Relaxed crystal structures

Er3Cu4Si4 (Immm), relaxed in r2SCAN:
{"group": "Immm", "cell": {"a": 4.082, "b": 6.477, "c": 13.528}, "sites": [["Er", "2a", 0, 0, 0], ["Er", "4j", 0.5, 0, 0.3702], ["Cu", "8l", 0, 0.309, 0.3307], ["Si", "4h", 0, 0.1852, 0.5], ["Si", "4i", 0, 0, 0.2162]]}

La3Pt4Cu4 (Immm), relaxed in r2SCAN:
{"group": "Immm", "cell": {"a": 4.224, "b": 7.108, "c": 14.253}, "sites": [["La", "2a", 0, 0, 0], ["La", "4j", 0.5, 0, 0.3679], ["Cu", "8l", 0, 0.3122, 0.325], ["Pt", "4h", 0, 0.1978, 0.5], ["Pt", "4i", 0, 0, 0.2155]]}

Th3Cu4Ge4 (Immm), relaxed in r2SCAN:
{"group": "Immm", "cell": {"a": 4.381, "b": 6.696, "c": 14.298}, "sites": [["Th", "2a", 0, 0, 0], ["Th", "4j", 0.5, 0, 0.3655], ["Cu", "8l", 0, 0.3162, 0.3369], ["Ge", "4h", 0, 0.1894, 0.5], ["Ge", "4i", 0, 0, 0.2141]]}

La3Rh2Cu2Zn4 (Immm), relaxed in r2SCAN:
{"group": "Immm", "cell": {"a": 4.076, "b": 7.265, "c": 14.438}, "sites": [["La", "2a", 0, 0, 0], ["La", "4j", 0.5, 0, 0.3806], ["Zn", "8l", 0, 0.3162, 0.3237], ["Rh", "4h", 0, 0.2092, 0.5], ["Cu", "4i", 0, 0, 0.2226]]}

Th3Pt4Cu4 (Immm), relaxed in r2SCAN:
{"group": "Immm", "cell": {"a": 4.079, "b": 7.246, "c": 14.169}, "sites": [["Th", "2a", 0, 0, 0], ["Th", "4j", 0.5, 0, 0.3656], ["Cu", "8l", 0, 0.3023, 0.324], ["Pt", "4h", 0, 0.1982, 0.5], ["Pt", "4i", 0, 0, 0.2131]]}

Y3Rh2Cu2Zn4 (Immm), relaxed in r2SCAN:
{"group": "Immm", "cell": {"a": 3.925, "b": 7.064, "c": 14.119}, "sites": [["Y", "2a", 0, 0, 0], ["Y", "4j", 0.5, 0, 0.3802], ["Zn", "8l", 0, 0.3127, 0.3254], ["Rh", "4h", 0, 0.202, 0.5], ["Cu", "4i", 0, 0, 0.2246]]}

Y3Rh2Cu2Zn4 (Immm), relaxed in r2SCAN:
{"group": "Immm", "cell": {"a": 4.152, "b": 7.052, "c": 13.534}, "sites": [["Y", "2a", 0, 0, 0], ["Y", "4j", 0.5, 0, 0.3649], ["Zn", "8l", 0, 0.3076, 0.3329], ["Cu", "4h", 0, 0.1713, 0.5], ["Rh", "4i", 0, 0, 0.215]]}

La3Ir2Cu2Zn4 (Immm), relaxed in r2SCAN:
{"group": "Immm", "cell": {"a": 4.081, "b": 7.311, "c": 14.411}, "sites": [["La", "2a", 0, 0, 0], ["La", "4j", 0.5, 0, 0.3812], ["Zn", "8l", 0, 0.3167, 0.3244], ["Ir", "4h", 0, 0.2084, 0.5], ["Cu", "4i", 0, 0, 0.2227]]}

La3Ru2Cu2Zn4 (Immm), relaxed in r2SCAN:
{"group": "Immm", "cell": {"a": 4.365, "b": 6.865, "c": 14.324}, "sites": [["La", "2a", 0, 0, 0], ["La", "4j", 0.5, 0, 0.3718], ["Zn", "8l", 0, 0.3164, 0.3293], ["Ru", "4h", 0, 0.1753, 0.5], ["Cu", "4i", 0, 0, 0.2192]]}

La3Rh4Cu4 (Immm), relaxed in r2SCAN:
{"group": "Immm", "cell": {"a": 4.137, "b": 7.011, "c": 14.101}, "sites": [["La", "2a", 0, 0, 0], ["La", "4j", 0.5, 0, 0.3702], ["Cu", "8l", 0, 0.3151, 0.325], ["Rh", "4h", 0, 0.1936, 0.5], ["Rh", "4i", 0, 0, 0.2201]]}

Th3Cu4Sn4 (Immm), relaxed in PBEsol:
{"group": "Immm", "cell": {"a": 4.609, "b": 6.868, "c": 14.825}, "sites": [["Th", "2a", 0, 0, 0], ["Th", "4j", 0.5, 0, 0.3666], ["Cu", "8l", 0, 0.3167, 0.3329], ["Sn", "4h", 0, 0.202, 0.5], ["Sn", "4i", 0, 0, 0.215]]}

La3Ni2Cu2Zn4 (Immm), relaxed in PBEsol:
{"group": "Immm", "cell": {"a": 4.104, "b": 7.022, "c": 13.91}, "sites": [["La", "2a", 0, 0, 0], ["La", "4j", 0.5, 0, 0.3784], ["Zn", "8l", 0, 0.3139, 0.3286], ["Ni", "4h", 0, 0.1894, 0.5], ["Cu", "4i", 0, 0, 0.2204]]}

La3Cu4Zn4 (Immm), relaxed in r2SCAN:
{"group": "Immm", "cell": {"a": 4.272, "b": 7.107, "c": 14.139}, "sites": [["La", "2a", 0, 0, 0], ["La", "4j", 0.5, 0, 0.3676], ["Zn", "8l", 0, 0.3161, 0.331], ["Cu", "4h", 0, 0.1801, 0.5], ["Cu", "4i", 0, 0, 0.2155]]}

Th3Pd4Cu4 (Immm), relaxed in PBEsol:
{"group": "Immm", "cell": {"a": 4.096, "b": 7.036, "c": 14.042}, "sites": [["Th", "2a", 0, 0, 0], ["Th", "4j", 0.5, 0, 0.3643], ["Cu", "8l", 0, 0.305, 0.3254], ["Pd", "4h", 0, 0.1965, 0.5], ["Pd", "4i", 0, 0, 0.2127]]}
